Relaxed structures: P42/mnm TiO2(110) on P42/mnm GeO2(100)

2 cells of TiO2(110) on 3 of GeO2(100), with [001] along [001]; the film is strained by +1.7% and −2.8% in the plane and +1.1% along its normal. The learned potential PET-MAD placed the film on the substrate, for up to three pairs of terminations. DFT then relaxed up to 6 Å on each side of the interface, with the rest of the substrate held and the rest of the film rigid, and the same atoms of each slab alone.

The interface (24 Ge, 96 O and 24 Ti atoms), relaxed in r2SCAN+rVV10:
144
Lattice="2.8753 0 0 0 13.1987 0 0 0 51.2" pbc="T T F"
O 2.874 1.603 6.845
O 2.874 6.002 6.845
O 2.874 10.402 6.845
Ge 1.437 2.125 7.817
Ge 1.437 6.524 7.817
Ge 1.437 10.924 7.817
O 0 3.203 8.588
O 0 7.603 8.588
O 0 12.002 8.588
O 1.438 0.923 9.202
O 1.438 5.323 9.202
O 1.438 9.722 9.202
Ge 0 0.002 10.016
Ge 0 4.402 10.016
Ge 0 8.802 10.016
O 1.438 3.545 10.86
O 1.438 7.944 10.86
O 1.438 12.344 10.86
O 0 1.345 11.367
O 0 5.744 11.367
O 0 10.144 11.367
Ge 1.438 2.2 12.219
Ge 1.438 6.599 12.219
Ge 1.438 10.999 12.219
O 0 3.055 13.074
O 0 7.455 13.074
O 0 11.855 13.074
O 1.438 0.856 13.563
O 1.438 5.255 13.563
O 1.438 9.655 13.563
Ge 0 0 14.418
Ge 0 4.4 14.418
Ge 0 8.799 14.418
O 1.438 3.544 15.274
O 1.438 7.943 15.274
O 1.438 12.343 15.274
O 0 1.344 15.762
O 0 5.744 15.762
O 0 10.143 15.762
Ge 1.438 2.2 16.618
Ge 1.438 6.599 16.618
Ge 1.438 10.999 16.618
O 0 3.055 17.474
O 0 7.455 17.474
O 0 11.855 17.474
O 1.438 0.856 17.962
O 1.438 5.255 17.962
O 1.438 9.655 17.962
Ge 0 0 18.818
Ge 0 4.4 18.818
Ge 0 8.799 18.818
O 1.449 3.567 19.612
O 1.417 7.933 19.709
O 1.439 12.329 19.68
O 0.024 1.379 20.071
O 2.866 10.131 20.207
O 2.845 5.725 20.253
Ge 1.481 2.254 20.925
Ge 1.434 10.998 21.023
Ge 1.387 6.528 21.136
O 0.063 3.151 21.7
O 0.009 11.871 21.886
O 2.777 7.488 21.958
O 1.477 0.951 22.202
O 1.341 9.769 22.487
O 1.442 5.33 22.604
Ge 0.07 0.051 23.084
Ge 0.174 4.136 23.319
Ge 2.617 8.743 23.268
O 1.625 3.219 23.908
O 1.524 12.894 24.136
O 1.088 8.264 24.345
O 0.348 4.944 25.27
O 0.383 11.141 25.456
Ti 1.765 4.869 26.499
Ti 1.831 11.438 26.52
O 1.897 0.27 26.634
O 1.887 2.781 26.584
O 1.917 6.829 26.587
O 1.935 9.349 26.714
Ti 0.543 8.129 26.765
Ti 0.456 1.544 26.858
O 0.415 4.804 27.878
O 0.428 11.433 27.977
O 0.468 8.065 28.649
O 0.45 1.525 28.675
Ti 0.436 4.741 29.844
Ti 0.445 11.323 29.832
O 1.88 3.499 29.91
O 1.883 6.091 29.919
O 1.885 10.082 29.924
O 1.885 12.716 29.95
Ti 1.888 1.38 30.01
Ti 1.892 8.011 29.971
O 0.451 1.501 31.21
O 0.451 8.1 31.21
O 0.451 4.799 31.923
O 0.451 11.398 31.923
O 1.888 0.211 33.207
Ti 0.451 1.5 33.207
O 1.889 2.788 33.207
Ti 1.889 4.799 33.207
O 1.888 6.811 33.207
Ti 0.451 8.099 33.207
O 1.889 9.387 33.207
Ti 1.889 11.399 33.207
O 0.451 4.801 34.491
O 0.451 11.4 34.491
O 0.451 1.499 35.204
O 0.451 8.098 35.204
Ti 1.889 1.5 36.488
O 1.888 3.511 36.488
Ti 0.451 4.799 36.488
O 1.889 6.088 36.488
Ti 1.889 8.099 36.488
O 1.888 10.11 36.488
Ti 0.451 11.399 36.488
O 1.889 12.687 36.488
O 0.451 1.501 37.772
O 0.451 8.1 37.772
O 0.451 4.799 38.485
O 0.451 11.398 38.485
Ti 1.888 4.799 39.684
Ti 1.888 11.399 39.684
O 1.887 0.178 39.78
O 1.888 2.819 39.781
O 1.887 6.778 39.78
O 1.888 9.419 39.781
Ti 0.464 1.5 39.893
Ti 0.464 8.099 39.893
O 0.45 4.798 41.042
O 0.45 11.398 41.042
O 0.451 1.5 41.763
O 0.451 8.099 41.763
Ti 0.456 4.799 42.856
Ti 0.456 11.398 42.856
Ti 1.901 1.502 43.23
O 1.894 3.559 43.186
O 1.895 6.034 43.184
Ti 1.901 8.101 43.23
O 1.894 10.158 43.186
O 1.895 12.634 43.184
O 0.458 1.496 44.327
O 0.458 8.095 44.327

The strained slab of P42/mnm TiO2(110) alone (48 O and 24 Ti atoms), relaxed in r2SCAN+rVV10:
72
Lattice="2.8753 0 0 0 13.1987 0 0 0 32" pbc="T T F"
O 0.431 4.803 6.53
O 0.431 11.402 6.53
Ti 1.869 4.806 7.627
Ti 1.869 11.406 7.627
O 1.868 0.266 7.651
O 1.868 2.741 7.653
O 1.868 6.865 7.651
O 1.868 9.34 7.653
Ti 0.432 1.505 7.975
Ti 0.432 8.105 7.976
O 0.431 4.799 9.098
O 0.432 11.398 9.098
O 0.432 1.496 9.794
O 0.432 8.095 9.794
Ti 0.432 4.715 10.965
Ti 0.432 11.314 10.965
O 1.869 3.479 11.071
O 1.869 6.111 11.082
O 1.869 10.079 11.071
O 1.869 12.71 11.082
Ti 1.87 1.377 11.154
Ti 1.869 7.977 11.154
O 0.432 1.502 12.357
O 0.432 8.102 12.357
O 0.432 4.8 13.07
O 0.432 11.399 13.07
O 1.869 0.213 14.354
Ti 0.432 1.501 14.354
O 1.87 2.789 14.355
Ti 1.87 4.801 14.354
O 1.869 6.812 14.354
Ti 0.432 8.1 14.354
O 1.87 9.389 14.355
Ti 1.87 11.4 14.354
O 0.432 4.802 15.638
O 0.432 11.401 15.638
O 0.432 1.5 16.351
O 0.432 8.1 16.351
Ti 1.87 1.501 17.635
O 1.869 3.512 17.635
Ti 0.432 4.801 17.635
O 1.87 6.089 17.636
Ti 1.87 8.1 17.635
O 1.869 10.112 17.635
Ti 0.432 11.4 17.635
O 1.87 12.688 17.636
O 0.432 1.502 18.919
O 0.432 8.102 18.919
O 0.432 4.8 19.632
O 0.432 11.399 19.632
Ti 1.869 4.801 20.831
Ti 1.869 11.4 20.831
O 1.868 0.18 20.927
O 1.869 2.821 20.928
O 1.868 6.779 20.927
O 1.869 9.42 20.928
Ti 0.445 1.501 21.04
Ti 0.445 8.1 21.04
O 0.431 4.8 22.189
O 0.431 11.399 22.189
O 0.432 1.501 22.91
O 0.432 8.1 22.91
Ti 0.437 4.8 24.003
Ti 0.437 11.399 24.003
O 1.875 3.56 24.333
O 1.876 6.036 24.331
O 1.875 10.16 24.333
O 1.876 12.635 24.331
Ti 1.882 1.503 24.377
Ti 1.882 8.103 24.377
O 0.439 1.497 25.474
O 0.439 8.097 25.474
